Relaxed structures from a DFT study of an O vacancy holding one H in amorphous In-Zn oxide (In:Zn = 1:1)

They can include metastable forms and reference structures, such as a clean host or a free molecule. Learned potentials proposed many of the starting structures, and made any amorphous part.

A periodic cell (HIn36O89Zn36, charge +1), relaxed in r2SCAN:
162
Lattice="12.7732 0 0 0 12.7732 0 0 0 12.7732" pbc="T T T"
O 10.915 9.506 0.084
O 2.075 0.309 0.294
O 8.927 5.255 0.344
Zn 9.89 6.95 0.349
O 5.148 8.744 0.295
Zn 3.573 11.844 0.327
O 7.261 0.957 0.439
Zn 1.933 9.45 0.384
O 4.231 3.042 0.48
O 0.949 7.825 0.585
Zn 6.644 11.886 0.555
In 0.242 12.017 0.632
O 11.938 4.149 0.994
O 6.124 5.774 0.971
O 8.266 8.005 1.032
Zn 0.023 2.445 1.089
O 3.139 5.819 1.072
Zn 9.151 1.051 1.237
Zn 5.785 1.972 1.159
In 9.225 9.921 1.153
Zn 12.1 8.674 1.429
O 3.155 10.366 1.53
O 4.562 0.465 1.732
O 9.243 11.985 1.725
O 12.219 0.746 1.783
O 1.707 3.221 1.837
O 0.428 10.307 1.769
O 9.246 2.913 1.901
Zn 4.769 4.653 1.852
O 11.044 7.088 1.911
Zn 7.826 4.396 1.985
In 2.722 1.379 2.069
Zn 1.982 6.995 2.077
Zn 6.951 7.061 2.241
In 4.958 9.559 2.263
Zn 11.99 5.395 2.431
O 6.506 11.117 2.446
O 6.207 3.285 2.596
O 5.493 7.85 3.243
O 0.88 5.889 3.3
O 9.401 9.498 3.336
Zn 5.085 12.286 3.315
O 8.073 5.904 3.415
In 1.966 10.504 3.352
In 8.415 11.421 3.517
O 1.805 12.767 3.501
O 2.25 8.302 3.554
In 2.053 4.188 3.733
O 4.048 4.937 3.731
In 9.903 7.115 3.698
In 10.105 3.088 3.784
In 12.436 0.16 3.876
O 4.057 10.712 3.898
O 3.097 2.306 4.006
O 10.821 5.021 4.05
In 5.087 2.848 4.29
O 11.815 2.089 4.362
O 11.665 8.168 4.372
O 10.526 12.097 4.37
In 4.13 6.988 4.567
O 0.237 10.909 4.662
In 11.02 10.072 4.752
O 5.034 0.652 4.862
In 0.747 7.426 4.919
O 8.775 2.084 4.995
Zn 7.673 5.843 5.412
O 8.01 11.854 5.445
In 2.705 0.784 5.468
O 1.27 3.821 5.591
Zn 9.566 0.445 5.688
O 9.412 6.734 5.76
Zn 4.264 10.528 5.772
O 5.814 6.395 5.869
O 2.502 6.594 5.88
Zn 6.276 12.537 6.024
Zn 10.834 5.348 6.074
O 4.22 8.625 6.091
Zn 7.578 2.87 6.235
O 5.534 3.179 6.222
In 12.504 2.654 6.279
O 0.652 0.803 6.39
O 2.748 11.612 6.382
Zn 0.916 10.877 6.513
O 12.476 6.289 6.593
O 0.887 8.876 6.669
O 9.98 9.851 6.662
O 5.967 10.632 6.709
Zn 5.916 8.155 6.82
Zn 8.022 10.415 6.873
O 7.66 4.649 7.008
O 10.873 3.653 7.051
In 1.502 5.189 7.125
O 7.007 1.168 7.207
Zn 9.539 7.985 7.184
In 5.332 4.95 7.315
O 3.377 1.479 7.376
O 10.102 0.139 7.514
In 2.786 8.314 7.546
O 7.6 8.335 7.696
Zn 10.756 11.12 7.997
O 3.346 4.63 8.098
In 12.538 7.829 8.104
In 5.283 1.794 8.22
O 12.694 11.255 8.154
Zn 3.047 12.244 8.233
Zn 0.219 0.477 8.311
O 0.81 3.488 8.367
O 4.661 7.084 8.536
In 8.367 0.5 8.582
Zn 2.614 2.772 8.579
O 1.598 6.84 8.631
Zn 5.703 10.662 8.666
O 7.655 11.22 8.678
Zn 10.513 2.938 8.797
O 10.603 7.522 8.79
O 4.868 12.422 8.792
Zn 7.78 4.131 8.922
O 2.776 9.976 8.868
O 5.815 3.78 9.018
O 8.728 2.484 9.345
H 5.008 7.572 9.302
O 11.841 1.582 9.511
O 1.723 0.018 9.572
In 7.579 7.439 9.558
In 3.115 5.904 9.798
O 10.442 10.815 9.927
O 8.449 5.624 9.958
In 1.018 10.777 10
Zn 10.365 5.948 10.095
O 0.103 8.783 10.114
O 6.204 1.452 10.268
O 3.424 2.22 10.29
In 0.13 3.5 10.341
O 10.936 4.132 10.53
In 8.397 10.742 10.543
O 8.814 0.043 10.622
In 4.078 9.613 10.7
Zn 5.158 12.723 10.652
In 10.9 0.234 10.832
O 8.702 8.664 10.769
In 10.845 8.919 10.804
In 5.112 3.222 11.089
O 1.325 5.203 11.051
O 3.062 7.644 11.134
Zn 2.074 1.076 11.199
O 6.353 7.066 11.201
In 7.986 1.855 11.379
O 4.093 5.017 11.368
In 0.728 7.171 11.4
O 12.506 11.917 11.453
O 11.249 6.938 11.568
O 2.369 10.506 11.629
O 6.991 3.58 11.941
O 0.984 2.584 11.985
Zn 7.325 5.476 11.981
O 5.114 11.548 12.045
O 10.048 1.718 12.259
Zn 7.003 8.609 12.379
In 4.56 6.793 12.537
O 7.73 10.49 12.49
In 10.271 3.766 12.675
In 2.43 4.119 12.698

A periodic cell (HIn36O89Zn36, charge +1), relaxed in HSE06:
162
Lattice="12.7732 0 0 0 12.7732 0 0 0 12.7732" pbc="T T T"
O 10.894 9.475 0.079
O 2.087 0.314 0.288
O 8.953 5.262 0.339
O 7.246 0.979 0.428
O 4.281 3.083 0.408
Zn 9.896 6.97 0.364
O 5.176 8.686 0.395
Zn 1.959 9.454 0.368
Zn 3.59 11.851 0.355
O 0.964 7.833 0.564
Zn 6.681 11.883 0.578
In 0.271 12.021 0.609
O 11.918 4.125 1.007
O 3.152 5.821 1.047
O 6.148 5.762 0.985
O 8.27 8.024 1.042
Zn 0.058 2.457 1.063
Zn 9.108 1.071 1.242
Zn 5.752 1.964 1.159
In 9.231 9.927 1.153
Zn 12.112 8.671 1.399
O 3.157 10.365 1.538
O 0.428 10.323 1.744
O 9.184 11.99 1.73
O 4.516 0.506 1.775
O 12.276 0.744 1.769
O 1.751 3.212 1.827
Zn 4.775 4.654 1.845
O 9.231 2.923 1.929
O 11.049 7.092 1.93
Zn 7.818 4.407 2.004
In 2.66 1.339 2.117
Zn 1.975 6.98 2.064
Zn 6.941 7.08 2.246
In 4.94 9.544 2.301
Zn 11.981 5.388 2.432
O 6.48 11.108 2.466
O 6.182 3.271 2.602
O 0.881 5.874 3.287
O 5.48 7.844 3.284
O 9.4 9.512 3.327
In 1.941 10.486 3.341
Zn 5.048 12.268 3.317
O 8.076 5.923 3.423
O 2.192 8.311 3.534
In 8.393 11.395 3.517
O 1.782 12.746 3.527
In 2.053 4.185 3.728
O 4.029 4.931 3.722
In 9.912 7.089 3.712
In 12.417 0.135 3.844
In 10.111 3.072 3.79
O 4.021 10.695 3.906
O 3.062 2.292 4.035
O 10.815 4.999 4.053
In 5.057 2.807 4.267
O 11.807 2.054 4.36
O 11.64 8.158 4.404
O 10.524 12.08 4.351
In 4.143 6.956 4.59
O 0.216 10.899 4.657
In 11.003 10.063 4.751
O 5.014 0.635 4.86
In 0.733 7.421 4.903
O 8.796 2.083 5.007
Zn 7.676 5.841 5.428
O 8.002 11.854 5.428
In 2.703 0.777 5.498
O 1.25 3.847 5.577
Zn 9.568 0.425 5.673
O 9.415 6.724 5.769
Zn 4.258 10.515 5.778
O 5.801 6.364 5.889
O 2.487 6.599 5.85
Zn 6.277 12.549 6.024
Zn 10.849 5.346 6.08
O 4.217 8.611 6.101
In 12.512 2.656 6.248
Zn 7.568 2.843 6.233
O 5.55 3.158 6.165
O 0.679 0.841 6.426
O 2.743 11.616 6.395
Zn 0.911 10.87 6.51
O 12.493 6.289 6.59
O 0.87 8.867 6.659
O 9.962 9.855 6.654
O 5.955 10.658 6.714
Zn 5.886 8.097 6.872
Zn 8.002 10.423 6.877
O 7.647 4.624 7.005
O 10.911 3.646 7.054
In 1.509 5.196 7.113
O 6.994 1.156 7.235
Zn 9.526 7.99 7.189
In 5.344 4.883 7.284
O 3.403 1.487 7.386
O 10.089 0.13 7.507
In 2.763 8.316 7.517
O 7.584 8.324 7.718
Zn 10.752 11.118 7.997
O 3.364 4.667 8.074
In 12.549 7.817 8.098
O 12.69 11.267 8.15
Zn 3.039 12.247 8.247
Zn 0.225 0.486 8.327
In 5.286 1.749 8.27
O 0.839 3.524 8.388
O 4.671 7.125 8.548
In 8.38 0.497 8.581
Zn 2.641 2.804 8.566
O 1.613 6.846 8.611
Zn 5.71 10.667 8.668
O 7.657 11.226 8.698
Zn 10.531 2.935 8.8
O 10.628 7.521 8.773
O 2.71 9.962 8.838
O 4.85 12.412 8.836
Zn 7.777 4.125 8.931
O 5.809 3.742 8.991
O 8.74 2.476 9.333
H 4.99 7.649 9.296
O 11.851 1.592 9.529
O 1.718 0.012 9.588
In 7.576 7.449 9.579
In 3.132 5.931 9.779
O 8.454 5.643 9.924
O 10.455 10.8 9.927
In 0.988 10.784 9.994
Zn 10.363 5.955 10.098
O 0.103 8.775 10.112
O 6.206 1.441 10.287
O 3.443 2.244 10.278
In 0.149 3.54 10.341
O 10.959 4.14 10.537
In 8.431 10.746 10.542
O 8.841 0.048 10.615
In 4.01 9.6 10.604
O 8.72 8.674 10.746
Zn 5.188 12.696 10.686
In 10.905 0.27 10.845
In 10.849 8.911 10.794
In 5.129 3.243 11.073
O 1.347 5.229 11.05
O 3.074 7.654 11.127
Zn 2.098 1.1 11.189
O 6.376 7.086 11.225
O 4.117 5.047 11.33
In 7.985 1.851 11.367
In 0.728 7.176 11.396
O 12.475 11.919 11.458
O 11.261 6.943 11.561
O 2.357 10.502 11.598
O 7.027 3.602 11.851
O 1.014 2.62 11.967
Zn 7.338 5.489 12.002
O 5.143 11.575 12.112
O 10.03 1.736 12.264
Zn 6.991 8.637 12.403
In 4.576 6.796 12.527
O 7.759 10.496 12.478
In 10.269 3.772 12.673
In 2.472 4.123 12.677
